Relaxed structures: Pm-3m BaNbO3(100) on Pnma SrRuO3(010)

2 cells of BaNbO3(100) on 1 of SrRuO3(010), with [01-1] along [100]; the film is strained by −3.7% and −4.3% in the plane and +2.8% along its normal. The learned potential PET-MAD placed the film on the substrate, for up to three pairs of terminations. DFT then relaxed up to 6 Å on each side of the interface, with the rest of the substrate held and the rest of the film rigid, and the same atoms of each slab alone.

The interface (6 Ba, 6 Nb, 36 O, 6 Ru and 6 Sr atoms), relaxed in r2SCAN+rVV10:
60
Lattice="5.5315 0 0 0 5.5681 0 0 0 35.84" pbc="T T F"
Sr 2.642 0.018 6.747
Sr 5.408 2.766 6.747
O 2.786 3.092 6.747
O 0.02 5.261 6.747
O 3.987 1.23 8.484
O 1.221 1.554 8.484
Ru 0 0 8.709
Ru 2.766 2.784 8.709
O 4.31 4.014 8.935
O 1.545 4.338 8.935
O 5.511 0.307 10.671
O 2.745 2.476 10.671
Sr 0.124 2.802 10.671
Sr 2.889 5.55 10.671
O 4.32 4.008 12.408
O 1.555 4.344 12.409
Ru 0.002 0.013 12.604
Ru 2.768 2.771 12.604
O 3.991 1.23 12.853
O 1.225 1.553 12.852
Sr 2.664 0.006 14.565
Sr 5.43 2.778 14.565
O 2.791 3.09 14.585
O 0.025 5.262 14.585
O 4.043 1.28 16.402
O 1.278 1.503 16.401
Ru 2.774 2.794 16.532
Ru 0.009 5.557 16.533
O 4.256 4.077 16.709
O 1.49 4.275 16.709
Ba 2.82 0.015 18.419
Ba 0.054 2.767 18.418
O 0.038 0.049 18.722
O 2.804 2.733 18.722
Nb 0.052 0.001 20.653
Nb 2.818 2.78 20.653
O 1.417 4.157 20.741
O 4.183 4.191 20.741
O 1.454 1.371 20.782
O 4.219 1.41 20.782
Ba 0.054 2.782 22.79
O 2.819 2.791 22.802
O 0.053 5.557 22.802
Ba 2.82 5.566 22.79
O 1.437 1.39 24.907
O 4.203 1.39 24.905
Nb 2.82 2.782 24.896
O 1.437 4.174 24.905
O 4.202 4.174 24.907
Nb 0.054 5.566 24.896
Ba 0.051 2.783 27.022
O 2.817 2.78 27.015
O 0.052 5.564 27.015
Ba 2.817 5.567 27.022
Nb 0.051 0 29.005
Nb 2.817 2.784 29.005
O 1.435 1.39 29.096
O 4.201 1.393 29.091
O 1.435 4.177 29.091
O 4.2 4.174 29.096

The strained slab of Pm-3m BaNbO3(100) alone (6 Ba, 6 Nb and 18 O atoms), relaxed in r2SCAN+rVV10:
30
Lattice="5.5315 0 0 0 5.5681 0 0 0 24" pbc="T T F"
Ba 0.065 2.782 6.689
Ba 2.831 5.566 6.689
O 2.83 2.781 6.793
O 0.065 5.565 6.793
O 1.448 1.389 8.828
O 4.213 1.389 8.828
Nb 2.831 2.781 8.819
O 1.448 4.173 8.828
O 4.213 4.173 8.828
Nb 0.065 5.565 8.819
Ba 0.065 2.781 10.949
O 2.831 2.781 10.947
O 0.065 5.565 10.947
Ba 2.831 5.565 10.949
O 4.214 1.389 13.049
Nb 2.831 2.781 13.04
O 1.448 4.173 13.049
Nb 0.065 5.565 13.04
O 1.448 1.389 13.05
O 4.213 4.173 13.05
Ba 0.062 2.782 15.165
O 2.828 2.779 15.158
O 0.063 5.563 15.158
Ba 2.828 5.566 15.165
Nb 2.827 2.783 17.149
Nb 0.062 5.567 17.149
O 1.446 1.389 17.24
O 4.212 1.392 17.234
O 1.446 4.176 17.234
O 4.211 4.173 17.24

The interface (6 Ba, 6 Nb, 36 O, 6 Ru and 6 Sr atoms), relaxed in r2SCAN+rVV10:
60
Lattice="5.5315 0 0 0 5.5681 0 0 0 35.84" pbc="T T F"
Sr 2.642 0.018 6.676
Sr 5.408 2.766 6.676
O 2.786 3.092 6.676
O 0.02 5.261 6.676
O 3.987 1.23 8.413
O 1.221 1.554 8.413
Ru 0 0 8.638
Ru 2.766 2.784 8.638
O 4.31 4.014 8.864
O 1.545 4.338 8.864
O 5.511 0.307 10.6
O 2.745 2.476 10.6
Sr 0.124 2.802 10.6
Sr 2.889 5.55 10.6
O 1.535 4.329 12.32
O 4.302 3.989 12.355
Ru 2.742 2.75 12.539
Ru 5.512 5.564 12.537
O 3.966 1.21 12.758
O 1.2 1.536 12.782
Sr 5.397 2.746 14.511
O 2.718 3.039 14.524
O 0.004 5.25 14.528
Sr 2.647 5.543 14.505
O 3.985 1.246 16.179
O 1.115 1.606 16.473
Ru 2.735 2.804 16.502
Ru 5.499 5.541 16.5
O 4.367 3.902 16.59
O 1.577 4.409 16.554
Nb 1.565 1.632 18.373
Nb 4.357 4.398 18.456
O 0.133 0.262 18.665
O 2.989 2.938 18.657
O 2.914 0.183 18.764
O 0.223 3.012 18.853
Ba 4.324 1.595 20.646
Ba 1.574 4.39 20.647
O 1.572 1.589 20.821
O 4.323 4.386 20.797
Nb 1.558 1.59 22.813
Nb 4.324 4.373 22.827
O 0.183 0.189 22.865
O 2.948 0.204 22.882
O 0.166 2.973 22.873
O 2.934 2.99 22.866
O 1.558 1.589 24.941
Ba 4.323 1.589 24.921
Ba 1.558 4.373 24.921
O 4.323 4.373 24.941
Nb 1.558 1.59 27.047
Nb 4.324 4.374 27.047
O 0.175 0.197 27.057
O 2.941 0.197 27.056
O 0.175 2.981 27.056
O 2.94 2.981 27.057
O 1.554 1.586 29.125
Ba 4.327 1.594 29.125
Ba 1.562 4.378 29.125
O 4.32 4.37 29.125

The interface (6 Ba, 6 Nb, 36 O, 6 Ru and 6 Sr atoms), relaxed in r2SCAN+rVV10:
60
Lattice="5.5315 0 0 0 5.5681 0 0 0 35.84" pbc="T T F"
O 4.31 4.014 6.665
O 1.545 4.338 6.665
Ru 0 0 6.89
Ru 2.766 2.784 6.89
O 3.987 1.23 7.115
O 1.221 1.554 7.115
Sr 2.642 0.018 8.852
Sr 5.408 2.766 8.852
O 2.786 3.092 8.852
O 0.02 5.261 8.852
O 3.987 1.23 10.589
O 1.221 1.554 10.589
Ru 0 0 10.814
Ru 2.766 2.784 10.814
O 4.31 4.014 11.039
O 1.545 4.338 11.039
Sr 0.12 2.8 12.731
Sr 2.886 5.551 12.731
O 5.519 0.336 12.766
O 2.753 2.447 12.766
O 4.321 4.008 14.58
O 1.555 4.341 14.58
Ru 0.001 0.002 14.7
Ru 2.767 2.78 14.7
O 4.021 1.258 14.978
O 1.256 1.524 14.978
Sr 5.442 2.788 16.494
Sr 2.676 5.561 16.494
O 2.748 2.946 16.774
O 5.513 5.402 16.774
O 1.313 1.418 18.674
O 4.079 1.361 18.674
Nb 2.723 2.792 18.681
Nb 5.488 5.555 18.681
O 4.136 4.146 18.839
O 1.37 4.201 18.839
O 5.493 0.042 20.801
O 2.727 2.737 20.801
Ba 5.494 2.783 20.807
Ba 2.728 5.564 20.807
Nb 5.494 0 22.922
O 1.35 1.385 22.929
O 4.115 1.393 22.929
Nb 2.728 2.778 22.922
O 1.341 4.169 22.904
O 4.107 4.177 22.904
O 2.728 2.781 25.016
Ba 5.494 2.782 24.996
Ba 2.728 5.566 24.996
O 5.494 5.565 25.016
O 1.345 1.389 27.131
O 4.111 1.389 27.131
Nb 2.729 2.782 27.121
O 1.346 4.173 27.131
O 4.111 4.173 27.131
Nb 5.495 5.566 27.121
Ba 2.732 0.002 29.2
O 2.725 2.778 29.199
Ba 5.498 2.786 29.2
O 5.49 5.562 29.199

The strained slab of Pm-3m BaNbO3(100) alone (6 Ba, 6 Nb and 18 O atoms), relaxed in r2SCAN+rVV10:
30
Lattice="5.5315 0 0 0 5.5681 0 0 0 24" pbc="T T F"
O 0.158 0.181 6.769
O 2.924 0.18 6.767
O 0.158 2.964 6.767
O 2.924 2.965 6.769
Nb 1.541 1.572 6.855
Nb 4.307 4.357 6.855
O 1.541 1.572 8.844
Ba 4.307 1.572 8.799
Ba 1.541 4.356 8.799
O 4.306 4.356 8.844
O 0.158 0.179 10.951
O 2.924 0.18 10.95
Nb 1.54 1.572 10.957
O 0.158 2.964 10.95
O 2.923 2.963 10.951
Nb 4.306 4.356 10.957
Ba 4.307 1.571 13.036
Ba 1.541 4.355 13.036
O 1.541 1.571 13.056
O 4.307 4.355 13.056
O 0.158 0.179 15.172
O 2.924 0.179 15.171
Nb 1.542 1.572 15.162
O 0.159 2.963 15.171
O 2.924 2.963 15.172
Nb 4.308 4.356 15.162
O 1.538 1.568 17.24
Ba 4.311 1.576 17.24
Ba 1.545 4.36 17.24
O 4.303 4.352 17.24
